Relaxed surfaces of NaPt4Ga2 (P42/mnm)

Miller indices refer to the conventional cell with roughly a = 7.8 Å, c = 3.9 Å. A slab's termination, or an adsorbate's site, needn't be the most stable one. Unless it was free, the lattice is the bulk crystal's, which may come from another functional.

A (100) slab (16 Ga, 8 Na and 32 Pt atoms), relaxed in r2SCAN:
56
Lattice="7.7368 0 0 0 7.9572 0 0 0 30.2937" pbc="T T F"
Na 4.003 5.968 7.544
Pt 6.71 4.055 8.322
Pt 6.71 7.88 8.322
Pt 0.747 5.968 8.708
Pt 0.543 1.989 8.912
Ga 2.071 0.047 9.172
Ga 2.071 3.931 9.172
Ga 5.724 1.989 9.308
Ga 6.058 5.968 9.683
Pt 4.485 4.001 10.006
Pt 4.485 7.935 10.006
Pt 2.657 1.989 10.645
Pt 2.647 5.968 10.629
Na 7.702 0.109 11.313
Na 7.702 3.87 11.313
Pt 5.109 1.989 11.908
Pt 5.112 5.968 11.961
Pt 3.217 3.988 12.539
Pt 3.217 7.948 12.539
Ga 1.736 5.968 13.016
Ga 1.781 1.989 13.055
Ga 5.612 0.014 13.407
Ga 5.612 3.964 13.407
Pt 7.084 1.989 13.893
Pt 7.08 5.968 13.903
Pt 1.239 3.981 14.492
Pt 1.239 7.955 14.492
Na 3.855 5.968 15.132
Na 3.882 1.989 15.161
Pt 6.498 0.002 15.802
Pt 6.498 3.976 15.802
Pt 0.657 1.989 16.391
Pt 0.652 5.968 16.4
Ga 2.125 3.993 16.887
Ga 2.125 7.943 16.887
Ga 5.956 5.968 17.239
Ga 6.001 1.989 17.277
Pt 4.52 0.009 17.755
Pt 4.52 3.969 17.755
Pt 2.625 1.989 18.333
Pt 2.628 5.968 18.385
Na 0.035 4.087 18.98
Na 0.035 7.849 18.98
Pt 5.08 5.968 19.649
Pt 5.09 1.989 19.665
Pt 3.252 0.022 20.287
Pt 3.252 3.957 20.287
Ga 1.679 1.989 20.611
Ga 2.013 5.968 20.985
Ga 5.666 4.026 21.122
Ga 5.666 7.91 21.122
Pt 7.194 5.968 21.381
Pt 6.99 1.989 21.586
Pt 1.027 0.077 21.971
Pt 1.027 3.902 21.971
Na 3.734 1.989 22.75

A (100) slab (8 Ga, 4 Na and 16 Pt atoms), relaxed in r2SCAN with the first 12 atoms held:
28
Lattice="3.9786 0 0 0 7.7368 0 0 0 29.6465" pbc="T T F"
Pt 1.989 0.647 11.883
Ga 0 2.114 12.385
Ga 1.989 5.983 12.745
Pt 0 4.516 13.248
Pt 1.989 2.617 13.853
Na 0 0 14.5
Pt 1.989 5.12 15.147
Pt 0 3.221 15.751
Ga 1.989 1.754 16.254
Ga 0 5.623 16.614
Pt 1.989 7.09 17.117
Pt 0 1.251 17.721
Pt 1.989 4.863 7.683
Pt 0 3.262 8.266
Ga 1.989 1.782 8.521
Ga 0 5.831 8.741
Pt 1.989 7.111 9.398
Pt 0 1.196 9.981
Na 1.989 3.934 10.632
Pt 0 6.484 11.283
Na 1.989 3.876 18.316
Pt 0 6.508 19.007
Pt 1.989 0.612 19.693
Ga 0 2.151 20.042
Ga 1.989 5.917 20.463
Pt 0 4.534 20.919
Pt 1.989 2.791 21.385
Na 0 0.067 22.067

A (221) slab (20 Ga, 10 Na and 40 Pt atoms), relaxed in r2SCAN with the first 21 atoms held:
70
Lattice="10.9415 0 0 5.4708 9.6564 0 0 0 25.8804" pbc="T T F"
Pt 9.549 9.504 11.143
Pt 12.334 9.504 11.143
Ga 5.471 1.873 11.708
Na 10.942 6.557 11.918
Ga 10.942 1.585 12.128
Pt 9.549 3.61 12.693
Pt 12.334 3.61 12.693
Pt 2.308 0.968 13.024
Pt 8.633 0.968 13.024
Na 5.471 8.196 13.045
Ga 8.461 8.196 13.045
Ga 13.422 8.196 13.045
Pt 7.779 5.768 13.066
Pt 14.104 5.768 13.066
Pt 4.078 3.126 13.397
Pt 6.864 3.126 13.397
Ga 5.471 5.151 13.962
Na 5.471 0.179 14.172
Ga 10.942 4.863 14.382
Pt 9.549 6.889 14.947
Pt 12.334 6.889 14.947
Na 5.471 9.091 7.224
Ga 5.471 4.656 7.751
Pt 4.009 6.572 8.342
Pt 6.932 6.572 8.342
Na 5.471 1.612 8.489
Pt 3.214 3.979 8.518
Pt 7.728 3.979 8.518
Ga 2.607 1.53 8.562
Ga 8.334 1.53 8.562
Pt 8.546 8.758 8.618
Pt 13.337 8.758 8.618
Pt 9.595 6.14 8.899
Pt 12.289 6.14 8.899
Ga 10.942 8.26 9.351
Na 10.942 3.332 9.471
Ga 5.471 7.93 9.909
Pt 1.384 0.338 10.426
Pt 9.558 0.338 10.426
Pt 3.142 2.496 10.832
Pt 7.799 2.496 10.832
Ga 8.531 4.92 10.773
Ga 13.352 4.92 10.773
Pt 7.738 7.318 10.832
Pt 14.145 7.318 10.832
Na 5.471 4.928 10.852
Na 10.942 1.702 15.245
Pt 8.607 4.233 15.248
Pt 13.276 4.233 15.248
Pt 7.705 9.067 15.248
Pt 14.178 9.067 15.248
Ga 3.042 1.805 15.324
Ga 7.899 1.805 15.324
Pt 4.075 6.407 15.643
Pt 6.867 6.407 15.643
Ga 5.471 8.279 16.53
Na 5.471 3.448 16.664
Ga 10.942 8.166 16.724
Pt 4.135 0.644 17.2
Pt 6.807 0.644 17.2
Ga 8.103 5.267 17.503
Ga 13.78 5.267 17.503
Pt 8.565 7.692 17.451
Pt 13.318 7.692 17.451
Pt 2.266 2.819 17.584
Pt 8.675 2.819 17.584
Pt 1.484 0.242 17.714
Pt 9.457 0.242 17.714
Na 10.942 5.18 17.712
Ga 10.942 2.128 18.337

A (211) slab (16 Ga, 8 Na and 32 Pt atoms), relaxed in r2SCAN:
56
Lattice="8.6999 0 0 -3.6389 10.4849 0 0 0 24.3706" pbc="T T F"
Pt 2.156 9.995 7.488
Ga 4.385 1.507 7.63
Ga 0.116 1.457 7.902
Na 5.02 4.749 7.881
Pt 3.522 7.581 7.858
Pt 2.233 2.74 8.038
Pt 1.863 5.557 8.249
Na -1.208 9.912 8.246
Pt -0.225 3.856 8.395
Pt -0.781 6.497 8.626
Ga 1.21 8.026 8.673
Pt 6.555 1.78 8.921
Ga 5.713 7.638 8.947
Pt 4.465 9.889 9.023
Pt 3.955 2.029 10.046
Ga 2.621 4.177 10.151
Pt 1.772 10.032 10.232
Ga 6.868 3.865 10.307
Pt 0.373 5.168 10.755
Pt 6.479 6.284 10.937
Na 3.178 7.197 10.885
Pt -0.002 8.007 10.887
Na 0.726 1.976 10.965
Pt -2.584 9.062 11.091
Ga -0.42 10.441 11.356
Ga 3.919 10.207 11.529
Pt 4.726 4.238 11.555
Pt 6.149 1.827 11.705
Pt 2.154 4.403 12.666
Pt 3.576 1.993 12.816
Ga 0.745 6.509 12.842
Ga 5.084 6.275 13.015
Pt -1.452 7.653 13.28
Na -1.123 4.254 13.406
Pt -1.815 10.432 13.434
Pt 4.665 8.709 13.484
Na 1.485 9.519 13.486
Pt 7.929 1.063 13.616
Ga 1.434 2.366 14.064
Pt 2.892 6.684 14.139
Ga 5.681 2.053 14.219
Pt 4.348 4.201 14.325
Pt 0.199 6.826 15.348
Pt 1.747 4.45 15.449
Ga -1.049 9.077 15.424
Ga 3.454 8.69 15.697
Pt -3.255 10.219 15.744
Pt -0.172 2.374 15.976
Pt 6.439 0.674 16.122
Na 5.871 6.803 16.125
Pt 6.07 3.491 16.333
Na 3.282 1.482 16.49
Ga -0.513 4.774 16.469
Pt 1.142 9.135 16.512
Ga 3.918 4.724 16.741
Pt 2.507 6.72 16.883

A (110) slab (8 Ga, 4 Na and 16 Pt atoms), relaxed in r2SCAN with the first 8 atoms held:
28
Lattice="3.9786 0 0 0 10.9415 0 0 0 25.7615" pbc="T T F"
Pt 0 3.163 11.488
Pt 0 7.779 11.488
Na 0 0 12.881
Ga 1.989 2.481 12.881
Na 1.989 5.471 12.881
Ga 1.989 8.461 12.881
Pt 0 3.163 14.274
Pt 0 7.779 14.274
Ga 1.989 2.845 7.584
Na 1.989 10.63 7.628
Pt 0 2.308 8.801
Pt 0 8.597 8.892
Pt 1.989 6.948 9.714
Pt 1.989 4.083 9.794
Ga 0 10.923 9.91
Ga 0 5.522 10.082
Pt 1.989 1.395 10.565
Pt 1.989 9.568 10.575
Pt 1.989 1.398 15.228
Pt 1.989 9.579 15.202
Ga 0 5.466 15.301
Ga 0 0.048 15.995
Pt 1.989 4.076 16.045
Pt 1.989 6.86 16.038
Pt 0 2.448 16.854
Pt 0 8.596 16.916
Na 0 5.43 18.119
Ga 1.989 8.452 18.197

A (310) slab (20 Ga, 10 Na and 40 Pt atoms), relaxed in r2SCAN:
70
Lattice="3.9786 0 0 0 24.466 0 0 0 26.8253" pbc="T T F"
Ga 1.989 24.101 7.282
Pt 1.989 7.375 7.99
Ga 0 20.888 8.321
Ga 0 8.713 8.429
Pt 0 23.484 8.394
Na 1.989 14.532 8.499
Pt 0 17.598 8.487
Pt 1.989 19.39 8.502
Na 0 2.343 8.558
Pt 0 5.939 8.838
Pt 1.989 10.1 8.805
Pt 0 11.925 8.795
Pt 1.989 21.901 9.51
Ga 1.989 4.709 9.617
Ga 1.989 17.302 9.926
Pt 1.989 0.18 9.956
Pt 1.989 12.041 10.711
Ga 0 13.547 10.728
Pt 0 10.012 10.77
Pt 0 16.074 10.807
Na 1.989 7.441 10.936
Na 0 19.57 11.02
Pt 1.989 2.666 11.143
Ga 0 1.105 11.227
Pt 0 4.608 11.189
Pt 0 23.045 11.176
Pt 1.989 14.488 11.987
Ga 1.989 21.811 12.086
Ga 1.989 10.061 12.317
Pt 1.989 17.271 12.447
Pt 0 2.704 13.189
Pt 1.989 4.687 13.172
Ga 0 6.228 13.168
Pt 0 8.798 13.236
Na 1.989 0 13.413
Na 0 12.233 13.413
Pt 0 15.668 13.589
Pt 0 21.762 13.636
Ga 0 18.238 13.657
Pt 1.989 19.78 13.653
Pt 1.989 7.195 14.379
Ga 1.989 14.405 14.508
Ga 1.989 2.655 14.739
Pt 1.989 9.978 14.838
Pt 0 1.421 15.649
Pt 0 19.858 15.636
Ga 0 23.361 15.598
Pt 1.989 21.8 15.682
Na 0 4.897 15.805
Na 1.989 17.025 15.89
Pt 0 8.392 16.019
Ga 0 10.919 16.098
Pt 1.989 12.425 16.114
Pt 0 14.454 16.055
Ga 1.989 7.164 16.899
Pt 1.989 24.286 16.869
Ga 1.989 19.757 17.209
Pt 1.989 2.565 17.316
Pt 0 12.541 18.03
Pt 1.989 14.366 18.02
Pt 0 18.527 17.988
Pt 1.989 5.076 18.323
Pt 0 6.868 18.338
Na 1.989 9.934 18.326
Na 0 22.123 18.267
Pt 0 0.982 18.431
Ga 0 15.753 18.396
Ga 0 3.578 18.505
Pt 1.989 17.091 18.835
Ga 1.989 0.365 19.543

A (301) slab (20 Ga, 10 Na and 40 Pt atoms), relaxed in r2SCAN:
70
Lattice="7.7368 0 0 0 14.2239 0 0 0 25.6404" pbc="T T F"
Na 3.927 13.735 7.551
Ga 6.035 3.871 7.938
Na 0.499 8.963 7.917
Pt 6.485 1.442 8.032
Pt 5.084 8.546 7.958
Ga 5.774 10.858 8.116
Pt 4.515 5.776 8.505
Pt 7.049 12.962 8.558
Pt 0.67 3.338 8.684
Pt 3.207 10.48 8.683
Ga 2.038 5.387 8.978
Pt 1.104 0.671 9.102
Pt 2.826 7.765 9.106
Ga 1.646 12.362 9.135
Na 3.721 2.817 9.477
Ga 6.067 7.396 9.883
Ga 5.545 0.278 10.008
Pt 6.539 4.929 10.144
Pt 5.011 12.058 10.147
Pt 0.695 6.882 10.628
Pt 4.499 9.261 10.745
Pt 3.127 14.024 10.664
Pt 7.084 2.147 10.764
Pt 1.276 4.203 11.194
Ga 1.922 8.948 11.163
Pt 2.592 11.331 11.239
Ga 1.739 1.732 11.394
Na 3.843 6.243 11.659
Na 7.703 13.355 11.793
Ga 5.64 3.618 12.149
Ga 5.986 10.722 12.089
Pt 6.518 8.239 12.234
Pt 5.08 1.135 12.315
Pt 3.251 3.15 12.846
Pt 7.12 5.561 12.795
Pt 4.484 12.685 12.78
Pt 0.616 10.25 12.86
Pt 1.212 7.576 13.325
Pt 2.649 0.472 13.406
Ga 1.772 5.093 13.491
Ga 2.118 12.213 13.551
Na 3.835 9.58 13.847
Na 7.711 2.468 13.981
Ga 5.607 6.979 14.246
Pt 5.144 4.508 14.447
Pt 6.46 11.604 14.402
Ga 5.791 13.987 14.477
Pt 3.215 6.564 14.876
Pt 0.63 13.674 14.895
Pt 4.564 1.829 15.013
Pt 6.995 8.911 14.976
Pt 2.671 3.782 15.496
Pt 1.143 10.877 15.493
Ga 1.676 8.433 15.633
Ga 2.199 1.315 15.757
Na 7.589 5.894 16.164
Pt 6.694 0.946 16.534
Pt 4.972 8.04 16.538
Ga 5.514 10.573 16.505
Ga 5.907 3.324 16.662
Pt 4.538 5.373 16.956
Pt 7.076 12.455 16.958
Pt 0.646 2.935 17.135
Pt 3.181 9.973 17.082
Ga 1.906 12.077 17.525
Pt 2.617 7.269 17.608
Pt 1.215 0.165 17.682
Ga 2.167 4.84 17.702
Na 4.368 13.972 17.723
Na 0.059 9.2 18.089
